Relaxed structures from a DFT study of these cases:
- (cyclopentadienyl)tris(dimethylamido)hafnium adsorbed on a full inhibitor layer of trimethoxy(propyl)silane (bound by Si(nPr)(OMe)3 → SiC6H15O3* + ½ H2; 1.9 per nm²) on bare Ru(0001)
- the reaction HfCp(NMe2)3 → C11H22HfN3* + H* (by C-H scission; HfCp(NMe2)3 = (cyclopentadienyl)tris(dimethylamido)hafnium) at a full inhibitor layer of trimethoxy(propyl)silane (bound by Si(nPr)(OMe)3 → SiC6H15O3* + ½ H2; 1.9 per nm²) on bare Ru(0001)
- the reaction [C6H15O3Si]* + HfCp(NMe2)3 → NMe2* + [C6H15O3Si]Hf(C5H5)(NMe2)2* (HfCp(NMe2)3 = (cyclopentadienyl)tris(dimethylamido)hafnium) at a full inhibitor layer of trimethoxy(propyl)silane (bound by Si(nPr)(OMe)3 → SiC6H15O3* + ½ H2; 1.9 per nm²) on bare Ru(0001)
- the reaction HfCp(NMe2)3 → Hf(C5H5)(NMe2)2* + NMe2* (HfCp(NMe2)3 = (cyclopentadienyl)tris(dimethylamido)hafnium) at a full inhibitor layer of trimethoxy(propyl)silane (bound by Si(nPr)(OMe)3 → SiC6H15O3* + ½ H2; 1.9 per nm²) on bare Ru(0001)
- (cyclopentadienyl)tris(dimethylamido)hafnium adsorbed on a full inhibitor layer of trimethoxy(propyl)silane (bound by Si(nPr)(OMe)3 → SiC6H15O3* + ½ H2; 1.9 per nm²), less one molecule per cell, on bare Ru(0001)
- the reaction HfCp(NMe2)3 → C11H22HfN3* + H* (by C-H scission; HfCp(NMe2)3 = (cyclopentadienyl)tris(dimethylamido)hafnium) at a full inhibitor layer of trimethoxy(propyl)silane (bound by Si(nPr)(OMe)3 → SiC6H15O3* + ½ H2; 1.9 per nm²), less one molecule per cell, on bare Ru(0001)

They can include metastable forms and reference structures, such as a clean host or a free molecule. Learned potentials proposed many of the starting structures, and made any amorphous part.

A slab (C23H53HfN3O6Ru100Si2), relaxed in r2SCAN+rVV10 with the first 50 atoms held:
188
Lattice="13.485 0 0 -6.7425 11.6784 0 0 0 27.5" pbc="T T F"
Ru 0 1.557 6
Ru 2.697 1.557 6
Ru 5.394 1.557 6
Ru 8.091 1.557 6
Ru 10.788 1.557 6
Ru -1.349 3.893 6
Ru 1.348 3.893 6
Ru 4.045 3.893 6
Ru 6.742 3.893 6
Ru 9.439 3.893 6
Ru -2.697 6.229 6
Ru 0 6.229 6
Ru 2.697 6.229 6
Ru 5.394 6.229 6
Ru 8.091 6.229 6
Ru -4.046 8.564 6
Ru -1.349 8.564 6
Ru 1.348 8.564 6
Ru 4.045 8.564 6
Ru 6.742 8.564 6
Ru -5.394 10.9 6
Ru -2.697 10.9 6
Ru 0 10.9 6
Ru 2.697 10.9 6
Ru 5.394 10.9 6
Ru 1.348 0.779 8.126
Ru 4.045 0.779 8.126
Ru 6.742 0.779 8.126
Ru 9.439 0.779 8.126
Ru 12.136 0.779 8.126
Ru 0 3.114 8.126
Ru 2.697 3.114 8.126
Ru 5.394 3.114 8.126
Ru 8.091 3.114 8.126
Ru 10.788 3.114 8.126
Ru -1.349 5.45 8.126
Ru 1.348 5.45 8.126
Ru 4.045 5.45 8.126
Ru 6.742 5.45 8.126
Ru 9.439 5.45 8.126
Ru -2.697 7.786 8.126
Ru 0 7.786 8.126
Ru 2.697 7.786 8.126
Ru 5.394 7.786 8.126
Ru 8.091 7.786 8.126
Ru -4.046 10.121 8.126
Ru -1.349 10.121 8.126
Ru 1.348 10.121 8.126
Ru 4.045 10.121 8.126
Ru 6.742 10.121 8.126
Ru 2.695 1.557 10.248
Ru 5.4 1.554 10.239
Ru -2.687 6.219 10.233
Ru 2.7 6.229 10.249
Ru 8.092 6.224 10.25
Ru -1.344 8.566 10.25
Ru 6.742 8.581 10.245
Ru -2.691 10.901 10.24
Ru 0.004 10.906 10.246
Ru 5.399 10.909 10.248
Ru -0.005 1.555 10.258
Ru 8.088 1.554 10.251
Ru 10.786 1.556 10.261
Ru -1.343 3.894 10.256
Ru 1.347 3.895 10.262
Ru 4.04 3.896 10.261
Ru 6.741 3.895 10.255
Ru 9.444 3.893 10.251
Ru -0.001 6.227 10.251
Ru 5.389 6.227 10.251
Ru -4.05 8.562 10.253
Ru 1.349 8.563 10.255
Ru 4.046 8.569 10.254
Ru -5.405 10.903 10.254
Ru 2.692 10.904 10.268
Ru 1.366 0.756 12.309
Ru 4.011 0.779 12.281
Ru 6.695 0.813 12.343
Ru 12.133 0.763 12.309
Ru 0.011 3.091 12.341
Ru 2.72 3.101 12.279
Ru 5.366 3.129 12.308
Ru 10.774 3.11 12.279
Ru 8.106 3.151 12.283
Ru 4.052 5.444 12.291
Ru 6.744 5.41 12.294
Ru 9.424 5.421 12.279
Ru 1.379 5.475 12.343
Ru -2.683 7.797 12.289
Ru -0.002 7.802 12.274
Ru 2.705 7.794 12.272
Ru 5.381 7.78 12.336
Ru 8.099 7.773 12.301
Ru -3.989 10.142 12.284
Ru -1.374 10.101 12.279
Ru 1.342 10.096 12.339
Ru 4.032 10.12 12.288
Ru 9.449 0.797 12.351
Ru -1.373 5.457 12.351
Ru 6.751 10.107 12.481
H 6.727 11.676 13.434
C 6.828 8.741 14.048
H 5.244 2.783 14.41
H -2.781 7.253 14.438
C 6.326 0.863 14.493
C -1.605 5.445 14.512
C 8.001 7.984 14.536
H 5.548 0.093 14.631
O 9.294 0.828 14.618
O 0.129 3.152 14.647
O 1.284 5.597 14.638
C 5.684 8.02 14.628
H -4.476 8.378 14.597
O 1.194 10.221 14.575
H -2.417 4.727 14.708
H 4.687 8.429 14.714
H 2.189 2.817 14.792
H 1.149 1.39 14.935
H 7.648 3.373 14.881
H 3.074 6.534 14.92
H 11.132 1.619 15.029
H -1.155 7.51 15.019
H 2.516 8.719 15.049
Si 7.867 0.123 15.1
C 5.859 2.176 15.127
Si -0.057 4.747 15.131
C -1.992 6.806 15.087
C 1.246 2.441 15.212
H 9.783 2.769 15.152
H 0.799 8.301 15.177
H -4.527 10.682 15.155
C 7.545 6.839 15.288
C 10.101 1.743 15.366
H 3.06 4.838 15.427
C 2.478 5.764 15.416
C 6.158 6.87 15.351
C 1.536 9.084 15.366
C 6.947 3.083 15.677
H 8.187 6.083 15.716
H 4.032 10.69 15.658
H -2.98 10.143 15.829
H 5.129 1.956 15.921
H 5.53 6.15 15.858
H 6.522 4.009 16.072
C -3.958 10.587 16.088
H 12.698 0.835 16.168
H 1.249 2.553 16.298
H 10.013 1.527 16.432
H 2.214 6.059 16.433
H 1.559 9.354 16.424
H -3.76 11.611 16.447
H 7.512 2.597 16.479
C -2.537 6.783 16.515
H -3.273 5.982 16.633
Hf 7.022 8.953 16.643
O 8.037 0.064 16.742
C 4.353 10.349 16.657
O 0.144 4.734 16.77
H -3.026 7.727 16.768
H 4.077 9.294 16.756
N 5.772 10.524 16.871
C 12.874 0.23 17.069
N -4.669 9.807 17.081
H -1.732 3.889 17.158
H -1.737 6.602 17.237
H -0.457 10.691 17.204
H 0.446 0.312 17.329
H 3.761 10.904 17.399
C -0.738 4.002 17.607
C 0.174 11.505 17.582
H 6.297 0.725 17.672
H -0.336 3.004 17.807
H 12.282 0.675 17.884
H 8.065 6.485 17.986
H -2.941 9.423 18.242
C -3.969 9.805 18.347
N 6.618 7.968 18.377
H -0.846 4.533 18.554
H 0.543 11.229 18.57
H 6.582 5.876 18.749
C 7.284 6.725 18.711
H -3.89 10.823 18.76
H -4.494 9.184 19.074
H 5.178 9.272 19.159
C 5.66 8.326 19.401
H 4.882 7.554 19.514
H 7.768 6.79 19.697
H 6.147 8.432 20.383

A slab (C23H53HfN3O6Ru100Si2), relaxed in r2SCAN+rVV10 with the first 50 atoms held:
188
Lattice="13.485 0 0 -6.7425 11.6784 0 0 0 27.5" pbc="T T F"
Ru 0 1.557 6
Ru 2.697 1.557 6
Ru 5.394 1.557 6
Ru 8.091 1.557 6
Ru 10.788 1.557 6
Ru -1.349 3.893 6
Ru 1.348 3.893 6
Ru 4.045 3.893 6
Ru 6.742 3.893 6
Ru 9.439 3.893 6
Ru -2.697 6.229 6
Ru 0 6.229 6
Ru 2.697 6.229 6
Ru 5.394 6.229 6
Ru 8.091 6.229 6
Ru -4.046 8.564 6
Ru -1.349 8.564 6
Ru 1.348 8.564 6
Ru 4.045 8.564 6
Ru 6.742 8.564 6
Ru -5.394 10.9 6
Ru -2.697 10.9 6
Ru 0 10.9 6
Ru 2.697 10.9 6
Ru 5.394 10.9 6
Ru 1.348 0.779 8.126
Ru 4.045 0.779 8.126
Ru 6.742 0.779 8.126
Ru 9.439 0.779 8.126
Ru 12.136 0.779 8.126
Ru 0 3.114 8.126
Ru 2.697 3.114 8.126
Ru 5.394 3.114 8.126
Ru 8.091 3.114 8.126
Ru 10.788 3.114 8.126
Ru -1.349 5.45 8.126
Ru 1.348 5.45 8.126
Ru 4.045 5.45 8.126
Ru 6.742 5.45 8.126
Ru 9.439 5.45 8.126
Ru -2.697 7.786 8.126
Ru 0 7.786 8.126
Ru 2.697 7.786 8.126
Ru 5.394 7.786 8.126
Ru 8.091 7.786 8.126
Ru -4.046 10.121 8.126
Ru -1.349 10.121 8.126
Ru 1.348 10.121 8.126
Ru 4.045 10.121 8.126
Ru 6.742 10.121 8.126
Ru 2.694 1.555 10.247
Ru 5.4 1.553 10.24
Ru 9.443 3.893 10.248
Ru -2.686 6.22 10.233
Ru 2.7 6.23 10.247
Ru 5.388 6.225 10.247
Ru 8.093 6.223 10.246
Ru 6.743 8.58 10.24
Ru -2.692 10.901 10.239
Ru -0.006 1.554 10.26
Ru 8.088 1.553 10.251
Ru 10.787 1.555 10.261
Ru -1.342 3.895 10.257
Ru 1.345 3.896 10.26
Ru 4.04 3.895 10.261
Ru 6.739 3.892 10.256
Ru 0 6.228 10.252
Ru -4.049 8.562 10.253
Ru -1.346 8.566 10.252
Ru 1.349 8.565 10.258
Ru 4.044 8.57 10.252
Ru -5.404 10.902 10.254
Ru 0.006 10.906 10.252
Ru 2.692 10.905 10.268
Ru 5.4 10.909 10.252
Ru 1.366 0.75 12.31
Ru 4.012 0.777 12.281
Ru 6.695 0.813 12.35
Ru 9.447 0.804 12.35
Ru 12.136 0.765 12.312
Ru 0.016 3.089 12.342
Ru 2.72 3.102 12.278
Ru 5.364 3.13 12.305
Ru 10.777 3.111 12.277
Ru 8.102 3.151 12.28
Ru 4.051 5.439 12.29
Ru 6.744 5.406 12.294
Ru 9.423 5.42 12.276
Ru 1.377 5.481 12.343
Ru -2.683 7.797 12.29
Ru -0.001 7.804 12.277
Ru 2.702 7.793 12.272
Ru 5.381 7.773 12.319
Ru 8.102 7.77 12.295
Ru -3.987 10.142 12.286
Ru -1.374 10.098 12.281
Ru 4.031 10.12 12.292
Ru -1.373 5.453 12.353
Ru 1.346 10.099 12.35
Ru 6.75 10.104 12.478
H 6.734 11.669 13.435
C 6.805 8.706 14.021
C 6.321 0.845 14.505
H 5.153 2.704 14.455
C -1.618 5.398 14.513
H -2.854 7.161 14.456
C 7.98 7.957 14.523
H 5.562 0.052 14.624
O 9.284 0.904 14.607
O 0.168 3.153 14.646
O 1.272 5.616 14.631
C 5.656 7.963 14.577
H -4.503 8.36 14.605
O 1.355 10.256 14.616
H -2.407 4.653 14.7
H 4.653 8.359 14.664
H 2.243 2.919 14.794
H 1.273 1.438 14.906
H 7.524 3.424 14.875
H 0.999 8.265 14.906
H 11.078 1.804 14.993
H -1.233 7.466 15.028
Si 7.888 0.162 15.112
H 9.662 2.87 15.14
Si -0.051 4.743 15.131
H 3.213 5.096 15.137
C -2.049 6.742 15.1
H 2.855 6.831 15.084
C 5.807 2.133 15.161
C 1.317 2.486 15.201
H -4.548 10.63 15.154
H 4.115 10.686 15.246
C 10.046 1.866 15.344
C 6.135 6.815 15.299
C 7.523 6.804 15.262
C 2.465 5.856 15.388
C 0.832 9.204 15.437
H -0.244 9.335 15.591
C 6.864 3.092 15.689
H 8.169 6.058 15.704
H 12.738 0.739 15.795
H 5.505 6.092 15.8
H -3.03 10.069 15.874
H 5.115 1.876 15.977
H 6.4 3.989 16.103
C -4.008 10.531 16.104
H 1.311 2.578 16.289
C 4.298 10.388 16.293
H 9.987 1.643 16.41
H 1.351 9.199 16.398
H 3.95 9.357 16.416
H 7.475 2.636 16.472
H 2.236 5.841 16.454
C -2.581 6.698 16.533
H -3.805 11.554 16.461
Hf 6.937 8.924 16.579
H -3.289 5.873 16.658
N 5.693 10.513 16.657
O 8.049 0.142 16.754
C 12.834 0.219 16.759
O 0.153 4.738 16.77
H -3.1 7.625 16.791
H 3.662 11.014 16.932
H 0.389 0.292 17.084
N -4.761 9.767 17.079
H -0.731 11.555 17.149
H -1.691 3.825 17.157
H -1.769 6.545 17.248
H 12.206 0.756 17.487
C -0.707 3.988 17.613
C 6.963 0.057 17.66
H -0.266 3.012 17.837
H 7.574 6.232 17.919
H 6.88 0.989 18.226
N 6.411 7.952 18.292
H -3.072 9.331 18.28
C -4.089 9.746 18.361
H 0.401 10.916 18.359
H -0.848 4.534 18.547
C 6.883 6.633 18.663
H 6.051 5.918 18.772
H -3.986 10.76 18.775
H 5.141 9.449 19.031
H -4.648 9.141 19.075
C 5.517 8.467 19.313
H 4.661 7.793 19.472
H 7.414 6.656 19.626
H 6.031 8.56 20.282
